Relaxed structures from a DFT study of a single Ru adatom on Ru(0001) with Co in a quarter of its top layer

They can include metastable forms and reference structures, such as a clean host or a free molecule. Learned potentials proposed many of the starting structures, and made any amorphous part.

A clean slab (Co4Ru60, net moment 2.4 μB), relaxed in r2SCAN+rVV10 with the first 32 atoms held:
64
Lattice="10.7864 0 0 5.3932 9.3413 0 0 0 21.9" pbc="T T F"
Ru 0 0 2
Ru 2.697 0 2
Ru 5.393 0 2
Ru 8.09 0 2
Ru 1.348 2.335 2
Ru 4.045 2.335 2
Ru 6.742 2.335 2
Ru 9.438 2.335 2
Ru 2.697 4.671 2
Ru 5.393 4.671 2
Ru 8.09 4.671 2
Ru 10.786 4.671 2
Ru 4.045 7.006 2
Ru 6.742 7.006 2
Ru 9.438 7.006 2
Ru 12.135 7.006 2
Ru 2.697 1.557 4.127
Ru 5.393 1.557 4.127
Ru 8.09 1.557 4.127
Ru 10.786 1.557 4.127
Ru 4.045 3.892 4.127
Ru 6.742 3.892 4.127
Ru 9.438 3.892 4.127
Ru 12.135 3.892 4.127
Ru 5.393 6.228 4.127
Ru 8.09 6.228 4.127
Ru 10.786 6.228 4.127
Ru 13.483 6.228 4.127
Ru 6.742 8.563 4.127
Ru 9.438 8.563 4.127
Ru 12.135 8.563 4.127
Ru 14.831 8.563 4.127
Ru 0 0 6.232
Ru 2.697 0.017 6.245
Ru 5.393 0 6.232
Ru 8.09 0.017 6.245
Ru 1.363 2.327 6.245
Ru 4.03 2.327 6.245
Ru 6.756 2.327 6.245
Ru 9.424 2.327 6.245
Ru 2.697 4.671 6.232
Ru 5.393 4.687 6.245
Ru 8.09 4.671 6.232
Ru 10.786 4.687 6.245
Ru 4.059 6.998 6.245
Ru 6.727 6.998 6.245
Ru 9.453 6.998 6.245
Ru 12.12 6.998 6.245
Co 2.697 1.557 8.277
Ru 5.393 1.564 8.292
Co 8.09 1.557 8.277
Ru 10.786 1.564 8.292
Ru 4.051 3.889 8.292
Ru 6.735 3.889 8.292
Ru 9.444 3.889 8.292
Ru 12.129 3.889 8.292
Co 5.393 6.228 8.277
Ru 8.09 6.235 8.292
Co 10.786 6.228 8.277
Ru 13.483 6.235 8.292
Ru 6.748 8.559 8.292
Ru 9.432 8.559 8.292
Ru 12.141 8.559 8.292
Ru 14.825 8.559 8.292

A clean slab (Co4Ru60, net moment 3.3 μB), relaxed in PBEsol with the first 32 atoms held:
64
Lattice="10.7644 0 0 5.3822 9.3222 0 0 0 21.8553" pbc="T T F"
Ru 0 0 1.996
Ru 2.691 0 1.996
Ru 5.382 0 1.996
Ru 8.073 0 1.996
Ru 1.346 2.33 1.996
Ru 4.037 2.33 1.996
Ru 6.728 2.33 1.996
Ru 9.419 2.33 1.996
Ru 2.691 4.661 1.996
Ru 5.382 4.661 1.996
Ru 8.073 4.661 1.996
Ru 10.764 4.661 1.996
Ru 4.037 6.992 1.996
Ru 6.728 6.992 1.996
Ru 9.419 6.992 1.996
Ru 12.11 6.992 1.996
Ru 2.691 1.554 4.118
Ru 5.382 1.554 4.118
Ru 8.073 1.554 4.118
Ru 10.764 1.554 4.118
Ru 4.037 3.884 4.118
Ru 6.728 3.884 4.118
Ru 9.419 3.884 4.118
Ru 12.11 3.884 4.118
Ru 5.382 6.215 4.118
Ru 8.073 6.215 4.118
Ru 10.764 6.215 4.118
Ru 13.456 6.215 4.118
Ru 6.728 8.545 4.118
Ru 9.419 8.545 4.118
Ru 12.11 8.545 4.118
Ru 14.801 8.545 4.118
Ru 0 0 6.22
Ru 2.691 0.019 6.237
Ru 5.382 0 6.22
Ru 8.073 0.019 6.237
Ru 1.362 2.321 6.237
Ru 4.02 2.321 6.237
Ru 6.744 2.321 6.237
Ru 9.402 2.321 6.237
Ru 2.691 4.661 6.22
Ru 5.382 4.68 6.237
Ru 8.073 4.661 6.22
Ru 10.764 4.68 6.237
Ru 4.053 6.982 6.237
Ru 6.711 6.982 6.237
Ru 9.435 6.982 6.237
Ru 12.093 6.982 6.237
Co 2.691 1.554 8.225
Co 8.073 1.554 8.225
Co 5.382 6.215 8.225
Co 10.764 6.215 8.225
Ru 5.382 1.569 8.273
Ru 10.764 1.569 8.273
Ru 4.05 3.877 8.273
Ru 6.715 3.877 8.273
Ru 9.432 3.877 8.273
Ru 12.097 3.877 8.273
Ru 8.073 6.23 8.273
Ru 13.456 6.23 8.273
Ru 6.741 8.538 8.273
Ru 9.406 8.538 8.273
Ru 12.123 8.538 8.273
Ru 14.788 8.538 8.273

A clean slab (Co4Ru60), relaxed in PBEsol with the first 32 atoms held:
64
Lattice="10.7644 0 0 5.3822 9.3222 0 0 0 21.8553" pbc="T T F"
Ru 0 -0.001 1.996
Ru 2.691 0 1.996
Ru 5.382 -0.001 1.996
Ru 8.073 0 1.996
Ru 1.345 2.33 1.996
Ru 4.036 2.33 1.996
Ru 6.728 2.33 1.996
Ru 9.419 2.33 1.996
Ru 2.691 4.661 1.996
Ru 5.382 4.661 1.996
Ru 8.073 4.661 1.996
Ru 10.764 4.661 1.996
Ru 4.036 6.991 1.996
Ru 6.727 6.991 1.996
Ru 9.419 6.991 1.996
Ru 12.11 6.991 1.996
Ru 2.691 1.553 4.118
Ru 5.382 1.553 4.118
Ru 8.073 1.553 4.118
Ru 10.764 1.553 4.118
Ru 4.036 3.884 4.118
Ru 6.728 3.884 4.118
Ru 9.418 3.884 4.118
Ru 12.11 3.884 4.118
Ru 5.382 6.214 4.118
Ru 8.073 6.214 4.118
Ru 10.764 6.214 4.118
Ru 13.455 6.214 4.118
Ru 6.727 8.545 4.118
Ru 9.419 8.545 4.118
Ru 12.11 8.545 4.118
Ru 14.801 8.545 4.118
Ru 0 -0.001 6.219
Ru 2.691 0.019 6.236
Ru 5.382 -0.001 6.219
Ru 8.073 0.018 6.237
Ru 1.363 2.32 6.237
Ru 4.02 2.321 6.236
Ru 6.745 2.32 6.237
Ru 9.402 2.321 6.237
Ru 2.691 4.66 6.219
Ru 5.382 4.68 6.236
Ru 8.073 4.66 6.219
Ru 10.764 4.679 6.237
Ru 4.054 6.981 6.237
Ru 6.711 6.982 6.236
Ru 9.436 6.981 6.237
Ru 12.093 6.982 6.237
Co 2.69 1.554 8.223
Co 8.073 1.553 8.223
Co 5.381 6.215 8.223
Co 10.764 6.215 8.223
Ru 5.383 1.569 8.274
Ru 10.764 1.569 8.274
Ru 4.051 3.875 8.274
Ru 6.714 3.875 8.274
Ru 9.433 3.876 8.274
Ru 12.096 3.876 8.274
Ru 8.074 6.23 8.274
Ru 13.455 6.23 8.274
Ru 6.742 8.536 8.274
Ru 9.405 8.536 8.274
Ru 12.124 8.537 8.274
Ru 14.787 8.537 8.274

A clean slab (Co4Ru60, net moment 4.3 μB), relaxed in RPBE with the first 32 atoms held:
64
Lattice="10.9376 0 0 5.4688 9.4723 0 0 0 22.207" pbc="T T F"
Ru 0 0 2.028
Ru 2.734 0 2.028
Ru 5.469 0 2.028
Ru 8.203 0 2.028
Ru 1.367 2.368 2.028
Ru 4.102 2.368 2.028
Ru 6.836 2.368 2.028
Ru 9.57 2.368 2.028
Ru 2.734 4.736 2.028
Ru 5.469 4.736 2.028
Ru 8.203 4.736 2.028
Ru 10.938 4.736 2.028
Ru 4.102 7.104 2.028
Ru 6.836 7.104 2.028
Ru 9.57 7.104 2.028
Ru 12.305 7.104 2.028
Ru 2.734 1.579 4.184
Ru 5.469 1.579 4.184
Ru 8.203 1.579 4.184
Ru 10.938 1.579 4.184
Ru 4.102 3.947 4.184
Ru 6.836 3.947 4.184
Ru 9.57 3.947 4.184
Ru 12.305 3.947 4.184
Ru 5.469 6.315 4.184
Ru 8.203 6.315 4.184
Ru 10.938 6.315 4.184
Ru 13.672 6.315 4.184
Ru 6.836 8.683 4.184
Ru 9.57 8.683 4.184
Ru 12.305 8.683 4.184
Ru 15.039 8.683 4.184
Ru 0 0 6.319
Ru 2.734 0.018 6.334
Ru 5.469 0 6.319
Ru 8.203 0.018 6.334
Ru 1.383 2.359 6.334
Ru 4.086 2.359 6.334
Ru 6.852 2.359 6.334
Ru 9.555 2.359 6.334
Ru 2.734 4.736 6.319
Ru 8.203 4.736 6.319
Ru 5.469 4.754 6.334
Ru 10.938 4.754 6.334
Ru 4.117 7.095 6.334
Ru 6.82 7.095 6.334
Ru 9.586 7.095 6.334
Ru 12.289 7.095 6.334
Co 2.734 1.579 8.374
Ru 5.469 1.592 8.402
Co 8.203 1.579 8.374
Ru 10.938 1.592 8.402
Ru 4.113 3.94 8.402
Ru 6.824 3.94 8.402
Ru 9.582 3.94 8.402
Ru 12.293 3.94 8.402
Co 5.469 6.315 8.374
Ru 8.203 6.328 8.402
Co 10.938 6.315 8.374
Ru 13.672 6.328 8.402
Ru 6.848 8.676 8.402
Ru 9.559 8.676 8.402
Ru 12.316 8.676 8.402
Ru 15.028 8.676 8.402

A clean slab (Co4Ru60), relaxed in RPBE with the first 32 atoms held:
64
Lattice="10.9376 0 0 5.4688 9.4723 0 0 0 22.207" pbc="T T F"
Ru -0.001 0 2.028
Ru 2.734 0 2.028
Ru 5.468 0 2.028
Ru 8.203 0 2.028
Ru 1.367 2.368 2.028
Ru 4.101 2.368 2.028
Ru 6.836 2.368 2.028
Ru 9.57 2.368 2.028
Ru 2.734 4.736 2.028
Ru 5.468 4.736 2.028
Ru 8.203 4.736 2.028
Ru 10.937 4.736 2.028
Ru 4.101 7.104 2.028
Ru 6.835 7.104 2.028
Ru 9.57 7.104 2.028
Ru 12.304 7.104 2.028
Ru 2.734 1.579 4.184
Ru 5.468 1.579 4.184
Ru 8.203 1.579 4.184
Ru 10.937 1.579 4.184
Ru 4.101 3.947 4.184
Ru 6.835 3.947 4.184
Ru 9.57 3.947 4.184
Ru 12.304 3.947 4.184
Ru 5.468 6.315 4.184
Ru 8.203 6.315 4.184
Ru 10.937 6.315 4.184
Ru 13.672 6.315 4.184
Ru 6.836 8.683 4.184
Ru 9.57 8.683 4.184
Ru 12.304 8.683 4.184
Ru 15.039 8.683 4.184
Ru 0 0.001 6.319
Ru 2.734 0.02 6.333
Ru 5.468 0.001 6.319
Ru 8.203 0.02 6.333
Ru 1.383 2.358 6.334
Ru 4.085 2.358 6.334
Ru 6.851 2.358 6.334
Ru 9.554 2.358 6.334
Ru 2.734 4.737 6.319
Ru 8.203 4.737 6.319
Ru 5.468 4.757 6.333
Ru 10.937 4.757 6.333
Ru 4.117 7.095 6.334
Ru 6.82 7.095 6.334
Ru 9.586 7.095 6.334
Ru 12.289 7.095 6.334
Co 2.734 1.578 8.37
Ru 5.468 1.595 8.404
Co 8.203 1.578 8.37
Ru 10.937 1.595 8.404
Ru 4.114 3.94 8.404
Ru 6.823 3.94 8.404
Ru 9.583 3.94 8.404
Ru 12.292 3.94 8.404
Co 5.468 6.314 8.37
Ru 8.203 6.331 8.404
Co 10.937 6.314 8.37
Ru 13.672 6.331 8.404
Ru 6.848 8.676 8.404
Ru 9.557 8.676 8.404
Ru 12.317 8.676 8.404
Ru 15.026 8.676 8.404
